Relaxed structures from a DFT study of gaseous Si(nPr)(OMe)3; name: trimethoxy(propyl)silane

They can include metastable forms and fragments. An ion may have rearranged or come apart. Learned potentials proposed many of the starting structures.

The neutral form of Si(nPr)(OMe)3 (6 C, 16 H, 3 O and 1 Si atoms, singlet), relaxed in ωB97X-D3(BJ):
26
pbc="F F F"
Si -0.649 0.005 0.089
C 3.532 0.387 -0.434
C 2.056 0.761 -0.308
C 1.144 -0.447 -0.049
H 3.897 -0.098 0.487
H 4.161 1.273 -0.619
H 3.693 -0.32 -1.266
H 1.926 1.492 0.507
H 1.725 1.277 -1.226
H 1.254 -1.191 -0.859
H 1.453 -0.963 0.878
C -2.026 1.653 1.68
O -0.794 1.028 1.356
H -1.885 2.245 2.597
H -2.82 0.908 1.86
H -2.354 2.324 0.869
C -1.44 0.101 -2.471
O -1.222 0.767 -1.24
H -2.151 -0.733 -2.353
H -1.854 0.824 -3.19
H -0.496 -0.298 -2.885
C -1.418 -2.227 1.356
O -1.598 -1.326 0.279
H -0.472 -2.79 1.258
H -2.25 -2.948 1.355
H -1.411 -1.702 2.328

The cation of Si(nPr)(OMe)3 (6 C, 16 H, 3 O and 1 Si atoms, charge +1, doublet), relaxed in ωB97X-D3(BJ):
26
pbc="F F F"
Si 0.547 0.563 -0.014
C -1.396 -2.292 -0.143
C -2.032 -0.979 0.301
C -1.188 -0.055 1.102
H -0.867 -2.787 0.686
H -0.684 -2.123 -0.965
H -2.165 -2.982 -0.516
H -2.873 -1.193 1.005
H -2.508 -0.447 -0.539
H -0.581 -0.484 1.917
H -1.586 0.949 1.307
C 2.092 -1.617 -0.714
O 1.546 -0.649 0.201
H 3.186 -1.519 -0.692
H 1.805 -2.62 -0.373
H 1.721 -1.443 -1.734
C 1.703 2.111 1.929
O 0.866 1.906 0.776
H 1.093 2.024 2.841
H 2.522 1.378 1.95
H 2.111 3.128 1.86
C -0.693 1.888 -2.058
O -0.043 0.741 -1.48
H -1.775 1.828 -1.869
H -0.288 2.818 -1.637
H -0.511 1.854 -3.14
